Relaxed point defects in ZnSiSb2 (I-42d)

Each is one defect in a periodic cell, named by the atoms that it adds and removes. Nearby atoms may have rearranged, and its site needn't be the most stable one. Unless it was free, the lattice is the bulk crystal's, which may come from another functional.

Sb in place of one Zn atom (Sb25Si12Zn11, charge +3), relaxed in r2SCAN:
48
Lattice="3.0325 -9.0976 -5.9726 3.0325 9.0976 -5.9726 9.0976 -3.0325 5.9726" pbc="T T T"
Sb 6.073 -0.008 -11.918
Zn 6.153 -3.087 -8.906
Si 9.125 -0.05 -8.916
Zn 5.969 3.099 -8.896
Sb 4.533 -4.561 -7.447
Sb 7.567 -1.489 -7.429
Sb 4.548 1.484 -7.444
Si 6.116 -6.028 -6.041
Zn 9.087 -3.044 -5.968
Si 6.056 0.006 -5.96
Zn 9.084 3.009 -5.977
Si 12.084 0.013 -5.916
Si 6.101 6.03 -5.921
Sb 7.546 -4.547 -4.457
Sb 4.562 -1.524 -4.485
Sb 10.603 -1.53 -4.47
Sb 7.565 1.508 -4.482
Sb 4.567 4.523 -4.486
Sb 4.689 -7.417 -4.334
Sb 13.494 -4.712 -4.339
Zn 3.089 0.096 -3.05
Zn 9.049 5.967 -3.051
Zn 9.099 -6.051 -2.99
Si 6.056 -3.017 -2.993
Si 12.097 -2.99 -2.961
Zn 9.075 -0.004 -2.992
Si 6.078 3.026 -3.016
Si 12.065 3.006 -3.034
Sb 10.482 -10.503 -1.623
Sb 1.659 -1.638 -1.632
Sb 7.601 -7.603 -1.496
Sb 4.557 -4.512 -1.492
Sb 10.599 -4.527 -1.494
Sb 7.575 -1.536 -1.501
Sb 4.585 1.54 -1.499
Sb 10.613 1.509 -1.507
Sb 7.547 4.525 -1.494
Si 9.062 2.99 -0.084
Zn 12.121 -6.037 -0.008
Si 9.091 -3.02 -0.027
Zn 6.088 0.005 -0.012
Zn 12.131 0.002 -0.011
Sb 7.602 -4.551 1.442
Sb 10.589 -7.558 1.473
Sb 4.544 -1.491 1.492
Sb 10.587 -1.511 1.462
Sb 7.593 1.531 1.501
Si 9.15 0.029 2.938

Sb in place of one Zn atom (Sb25Si12Zn11, charge +1), relaxed in r2SCAN:
48
Lattice="3.0325 -9.0976 -5.9726 3.0325 9.0976 -5.9726 9.0976 -3.0325 5.9726" pbc="T T T"
Zn 6.171 -3.086 -8.885
Zn 6 3.05 -8.936
Sb 4.552 -4.555 -7.447
Sb 7.615 -1.476 -7.449
Sb 4.536 1.494 -7.439
Si 6.073 -6.06 -5.994
Si 6.081 0.005 -5.987
Si 6.126 5.982 -5.977
Zn 9.09 -3.026 -5.943
Zn 9.096 3.01 -5.944
Sb 7.543 -4.539 -4.468
Sb 4.578 -1.499 -4.503
Sb 10.623 -1.493 -4.475
Sb 7.554 1.513 -4.459
Sb 4.578 4.529 -4.483
Sb 4.626 -7.523 -4.402
Sb 13.437 -4.739 -4.216
Zn 3.123 0.127 -3.088
Si 6.103 -9.14 -2.995
Zn 9.092 -6.047 -2.987
Si 6.044 -3.03 -2.99
Zn 9.1 0.014 -2.969
Si 6.077 3.042 -2.986
Zn 9.058 6.036 -3.017
Si 12.07 -2.991 -2.938
Sb 1.844 -1.731 -1.718
Sb 10.437 -10.379 -1.643
Sb 7.548 -7.571 -1.506
Sb 4.588 -4.589 -1.497
Sb 10.571 -4.5 -1.466
Sb 7.575 -1.543 -1.503
Sb 4.574 1.555 -1.48
Sb 10.627 1.556 -1.478
Sb 7.563 4.555 -1.481
Sb 12.082 5.936 -0.1
Si 9.039 -9.038 -0.002
Zn 12.127 -6.028 -0.016
Si 9.042 -3.037 0.02
Zn 6.069 -0.019 -0.024
Zn 12.115 -0.002 0.015
Si 9.057 3.027 -0.022
Sb 10.596 -7.583 1.448
Sb 4.542 -1.533 1.448
Sb 7.599 -4.569 1.534
Sb 10.541 -1.494 1.488
Sb 7.56 1.528 1.468
Si 9.103 0.083 2.94
Si 9.126 -6.098 2.961

Zn in place of one Sb atom (Sb23Si12Zn13, charge +1), loosely relaxed in r2SCAN:
48
Lattice="3.0325 -9.0976 -5.9726 3.0325 9.0976 -5.9726 9.0976 -3.0325 5.9726" pbc="T T T"
Zn 6.112 -3.013 -8.971
Si 8.971 -0.04 -8.88
Zn 5.965 3.079 -8.888
Sb 4.534 -4.51 -7.54
Sb 4.586 1.417 -7.462
Sb 7.584 -1.577 -7.37
Si 5.91 -6.064 -6.023
Zn 3.079 3.041 -5.987
Zn 9.117 -3.119 -5.91
Si 6.083 -0.038 -5.928
Si 12.101 -0.01 -5.943
Sb 7.491 -4.621 -4.495
Sb 4.549 -1.527 -4.469
Sb 10.618 -1.535 -4.452
Sb 7.568 1.521 -4.471
Sb 4.594 4.552 -4.486
Zn 4.988 -7.532 -4.406
Sb 13.626 -4.548 -4.448
Zn 9.056 -6.099 -3.003
Si 6.076 -3.035 -3.016
Si 12.104 -3.048 -2.981
Zn 3.057 0.046 -3.013
Zn 9.091 0.01 -2.972
Si 6.071 3.04 -2.987
Sb 10.613 -10.491 -1.532
Sb 7.569 -7.662 -1.506
Sb 4.598 -4.543 -1.509
Sb 10.555 -4.526 -1.514
Sb 1.592 -1.513 -1.484
Sb 7.553 -1.521 -1.491
Sb 10.652 1.539 -1.507
Sb 4.514 1.59 -1.492
Sb 7.608 4.531 -1.499
Zn 11.936 5.962 -0.173
Zn 12.126 -6.027 -0.055
Zn 6.102 -6.096 0
Si 3.059 -3.04 0.011
Si 9.078 -3.009 -0.014
Zn 6.023 0.036 -0.02
Si 9.129 3.033 -0.026
Sb 10.614 -7.569 1.438
Sb 7.596 1.544 1.448
Sb 7.615 -4.54 1.49
Sb 4.494 -1.453 1.518
Sb 10.601 -1.504 1.464
Si 9.111 0.052 2.92
Si 9.131 -6.036 3.004
Zn 6.075 -3.015 2.984

Zn in place of one Sb atom (Sb23Si12Zn13, charge -1), loosely relaxed in r2SCAN:
48
Lattice="3.0325 -9.0976 -5.9726 3.0325 9.0976 -5.9726 9.0976 -3.0325 5.9726" pbc="T T T"
Zn 5.993 2.769 -9.172
Zn 6.07 -2.986 -8.986
Sb 4.601 -4.551 -7.484
Sb 7.606 -1.495 -7.461
Sb 4.542 1.427 -7.463
Zn 3.063 -3.03 -5.997
Zn 9.113 -3.027 -5.966
Si 6.066 -0.04 -5.957
Zn 3.042 3.038 -5.973
Si 6.002 -6.109 -5.927
Zn 3.011 -8.768 -5.693
Zn 4.823 -7.653 -4.557
Sb 7.568 -4.558 -4.522
Sb 13.619 -4.517 -4.513
Sb 10.655 -1.516 -4.479
Sb 7.561 1.517 -4.495
Sb 4.584 4.561 -4.495
Sb 4.555 -1.525 -4.438
Si 5.982 -9.001 -2.994
Zn 9.061 -6.078 -2.997
Si 6.077 -3.079 -3.015
Si 12.101 -3.076 -2.986
Zn 9.089 -0.007 -2.993
Si 6.07 3.035 -3.009
Zn 3.022 0.005 -2.926
Sb 4.515 -4.643 -1.635
Sb 10.613 -10.563 -1.514
Sb 7.59 -7.646 -1.489
Sb 10.583 -4.547 -1.486
Sb 7.558 -1.555 -1.494
Sb 10.617 1.546 -1.502
Sb 4.547 1.594 -1.482
Sb 7.591 4.537 -1.511
Sb 1.473 -1.435 -1.34
Si 3.042 -3.063 -0.053
Si 9.11 -9.08 -0.003
Zn 6.073 -6.071 -0.042
Si 9.09 -3.029 -0.001
Zn 6.036 0.003 -0.008
Si 9.092 3.042 -0.01
Sb 10.623 -7.576 1.49
Sb 7.6 -4.555 1.484
Sb 4.472 -1.496 1.483
Sb 10.595 -1.515 1.5
Sb 7.598 1.517 1.482
Si 9.135 -6.018 3.038
Zn 6.067 -3.008 2.961
Si 9.113 0.037 2.982

Si in place of one Zn atom (Sb24Si13Zn11, charge +1, atomic moments summing to 0.4 μB), relaxed in r2SCAN:
48
Lattice="3.0325 -9.0976 -5.9726 3.0325 9.0976 -5.9726 9.0976 -3.0325 5.9726" pbc="T T T"
Zn 6.139 -3.037 -8.954
Si 9.081 -0.034 -8.979
Zn 6.003 3.032 -8.96
Sb 4.545 -4.55 -7.488
Sb 7.585 -1.488 -7.437
Sb 4.54 1.493 -7.436
Si 6.041 -6.078 -6.028
Zn 9.09 -3.052 -5.958
Si 6.053 -0.005 -5.96
Si 12.054 0.067 -5.969
Zn 3.025 3.038 -5.955
Zn 9.09 3.023 -5.949
Sb 4.52 -7.601 -4.499
Sb 7.522 -4.571 -4.49
Sb 13.632 -4.555 -4.45
Sb 4.549 -1.528 -4.477
Sb 10.62 -1.507 -4.479
Sb 7.555 1.507 -4.466
Sb 4.594 4.54 -4.488
Zn 9.087 -6.054 -2.997
Si 6.056 -3.042 -2.996
Si 12.132 -2.993 -2.994
Zn 3.049 0.037 -3.007
Zn 9.091 -0.002 -2.977
Si 6.074 3.03 -2.994
Zn 9.11 6.056 -2.975
Sb 10.545 -10.503 -1.461
Sb 7.525 -7.564 -1.523
Sb 4.583 -4.588 -1.516
Sb 10.613 -4.518 -1.514
Sb 1.634 -1.597 -1.472
Sb 7.575 -1.547 -1.496
Sb 4.56 1.538 -1.498
Sb 10.623 1.538 -1.492
Sb 7.576 4.533 -1.493
Zn 12.118 -6.058 -0.017
Si 3.112 -3.098 0.004
Si 9.09 -3.036 -0.012
Zn 6.08 0.005 -0.006
Si 9.104 3.036 -0.035
Sb 10.57 -7.558 1.487
Sb 7.609 -4.545 1.503
Sb 4.551 -1.519 1.496
Sb 10.575 -1.516 1.494
Sb 7.61 1.534 1.497
Si 9.097 -6.049 2.999
Si 9.103 0.012 2.977
Si 9.082 -3.071 5.881

Sb in place of one Si atom (Sb49Si23Zn24, charge +1), relaxed in r2SCAN:
96
Lattice="-9.0976 -9.0976 -5.9726 9.0976 -9.0976 -5.9726 6.0651 -6.0651 11.9452" pbc="T T T"
Sb 1.549 -16.692 -10.476
Zn 0.037 -15.131 -9.019
Sb 1.639 -19.828 -7.616
Sb -4.565 -13.616 -7.476
Sb 1.514 -13.625 -7.469
Zn 3.062 -15.126 -5.989
Si 0 -12.14 -5.971
Si 6.07 -12.128 -5.984
Zn 3.022 -9.134 -5.966
Sb 4.582 -19.715 -4.481
Sb -1.491 -13.657 -4.484
Sb 4.588 -13.628 -4.477
Sb -4.545 -10.627 -4.517
Sb 1.485 -10.635 -4.472
Sb 7.554 -10.605 -4.504
Sb -1.496 -7.593 -4.472
Sb 4.543 -7.581 -4.502
Sb 1.62 -16.568 -4.336
Zn 9.062 -12.179 -3.056
Si 6.066 -15.162 -2.988
Zn -3.033 -12.141 -2.992
Zn 3.035 -12.133 -2.978
Si -6.016 -9.091 -3.033
Si -0.003 -9.112 -2.983
Si 6.022 -9.115 -3.026
Zn -3.035 -6.072 -2.986
Zn 3.023 -6.071 -2.986
Zn 3.079 -18.24 -2.93
Si -0.011 -15.12 -2.93
Sb 7.464 -7.481 -1.636
Sb 4.546 -22.72 -1.501
Sb -1.498 -16.661 -1.466
Sb 4.57 -16.647 -1.472
Sb 7.585 -13.677 -1.495
Sb 1.522 -13.644 -1.457
Sb -1.519 -10.601 -1.493
Sb 4.551 -10.592 -1.484
Sb -4.551 -7.612 -1.489
Sb 1.513 -7.618 -1.503
Sb -1.518 -4.532 -1.497
Zn 6.088 -18.197 0.009
Si 3.02 -15.177 0.011
Si 9.101 -15.17 -0.001
Zn -6.022 -12.169 0.02
Zn 6.03 -12.181 -0.012
Zn -0.007 -12.113 0.028
Si -3.031 -9.103 -0.002
Si 3.025 -9.101 0.002
Sb 9.102 -9.107 -0.003
Zn -0.008 -6.086 -0.016
Zn 6.023 -6.041 0.021
Si 3.024 -3.027 -0.012
Sb 4.51 -19.701 1.471
Sb 1.537 -16.687 1.505
Sb 7.616 -16.681 1.498
Sb 4.503 -13.671 1.503
Sb -1.546 -13.649 1.493
Sb 10.583 -13.649 1.488
Sb 1.541 -10.605 1.507
Sb -1.543 -7.587 1.49
Sb 4.517 -7.592 1.494
Sb 1.553 -4.576 1.462
Sb 7.472 -10.731 1.639
Si 3.035 -18.199 2.994
Si 9.102 -18.202 2.992
Zn -0.01 -15.168 2.983
Zn 6.065 -15.175 2.982
Zn 12.13 -15.163 2.985
Si 9.105 -12.179 3.04
Si -3.03 -12.133 2.992
Si 3.027 -12.132 2.993
Zn -0.005 -9.094 2.991
Si 3.031 -6.071 2.993
Zn 6.022 -9.061 3.055
Sb 4.558 -16.716 4.474
Sb 10.613 -16.708 4.473
Sb 7.564 -13.656 4.506
Sb 1.514 -13.631 4.472
Sb 4.527 -10.653 4.506
Sb -1.516 -10.64 4.476
Sb 10.602 -10.644 4.497
Sb 1.518 -7.566 4.482
Sb 4.566 -4.595 4.472
Zn 3.053 -15.159 5.951
Si 0.004 -12.133 5.962
Si 6.058 -12.141 5.987
Si 12.128 -12.142 5.97
Zn 3.02 -9.1 5.996
Zn 9.099 -9.11 6.005
Si 6.068 -6.075 5.984
Sb 1.482 -10.627 7.469
Sb 7.544 -10.622 7.472
Sb 4.57 -7.584 7.469
Si 6.057 -9.102 8.963
Sb 7.572 -7.608 10.441
Zn 6.065 -6.064 11.923

Zn in place of one Si atom (Sb48Si23Zn25, charge -2), relaxed in r2SCAN:
96
Lattice="-9.0976 -9.0976 -5.9726 9.0976 -9.0976 -5.9726 6.0651 -6.0651 11.9452" pbc="T T T"
Zn -0.008 -18.185 -11.908
Sb 1.547 -16.684 -10.419
Zn -0.074 -15.179 -8.956
Sb 1.528 -19.669 -7.466
Sb 1.502 -13.656 -7.468
Sb -4.56 -13.62 -7.463
Si -0.015 -12.161 -5.976
Si 6.081 -12.106 -5.953
Zn 3.008 -9.124 -5.964
Zn 3.016 -15.176 -5.914
Sb 4.543 -19.71 -4.477
Sb 1.462 -16.67 -4.49
Sb -1.491 -13.675 -4.472
Sb 4.587 -13.633 -4.49
Sb 1.475 -10.651 -4.478
Sb -4.554 -10.621 -4.514
Sb -1.502 -7.59 -4.47
Sb 4.544 -7.59 -4.51
Sb 7.552 -10.599 -4.444
Zn 3.012 -18.126 -3.007
Si 0.053 -15.16 -2.98
Si 6.069 -15.145 -2.975
Zn -3.035 -12.15 -2.998
Zn 3.039 -12.138 -2.968
Zn 9.164 -12.116 -2.976
Si -6.055 -9.156 -2.987
Si -0.005 -9.118 -2.984
Si 6.055 -9.038 -2.981
Zn -3.052 -6.076 -2.97
Zn 3.029 -6.068 -2.992
Sb 4.542 -22.721 -1.48
Sb -1.507 -16.665 -1.53
Sb 4.558 -16.644 -1.483
Sb 1.504 -13.648 -1.46
Sb 7.586 -13.645 -1.499
Sb -1.527 -10.598 -1.484
Sb 4.568 -10.587 -1.503
Sb -4.578 -7.614 -1.492
Sb 1.511 -7.622 -1.501
Sb 7.572 -7.626 -1.493
Sb -1.527 -4.522 -1.49
Zn 6.071 -18.178 0.001
Si 3.013 -15.169 0.009
Si 9.096 -15.143 0.002
Zn -0.007 -12.12 0.032
Zn 6.072 -12.12 0.047
Si -3.057 -9.103 0.001
Si 3.047 -9.102 -0.003
Zn 9.095 -9.103 -0.01
Zn -0.008 -6.085 -0.009
Zn 6.078 -6.084 -0.045
Si 3.021 -3.03 -0.013
Sb 4.512 -19.701 1.458
Sb 1.521 -16.696 1.488
Sb 7.618 -16.676 1.495
Sb -1.565 -13.651 1.498
Sb 4.505 -13.66 1.485
Sb 10.575 -13.625 1.5
Sb 1.54 -10.594 1.505
Sb 7.621 -10.627 1.482
Sb -1.559 -7.587 1.491
Sb 4.544 -7.597 1.495
Sb 1.539 -4.57 1.47
Si 3.024 -18.204 2.981
Si 9.079 -18.206 3.01
Zn -0.015 -15.171 2.983
Zn 6.06 -15.163 2.98
Zn 12.11 -15.15 2.987
Si -3.055 -12.123 2.991
Si 3.029 -12.13 2.991
Si 9.03 -12.137 2.988
Zn 6.075 -9.177 2.971
Zn -0.009 -9.086 2.997
Si 3.039 -6.078 2.979
Sb 10.602 -10.645 4.433
Sb 4.556 -16.72 4.461
Sb 10.607 -16.711 4.483
Sb 7.569 -13.652 4.501
Sb 1.511 -13.627 4.474
Sb -1.521 -10.646 4.483
Sb 4.52 -10.638 4.507
Sb 1.513 -7.551 4.489
Sb 4.549 -4.592 4.486
Zn 9.096 -9.11 5.939
Zn 3.013 -3.027 5.925
Zn 3.047 -15.172 5.951
Si -0.012 -12.149 5.983
Si 6.051 -12.142 5.978
Si 12.097 -12.121 5.956
Zn 3.011 -9.098 6.003
Si 6.08 -6.09 5.953
Sb 1.469 -10.621 7.477
Sb 7.549 -10.616 7.456
Sb 4.569 -7.571 7.472
Si 6.058 -9.101 8.96
Sb 7.555 -7.595 10.457
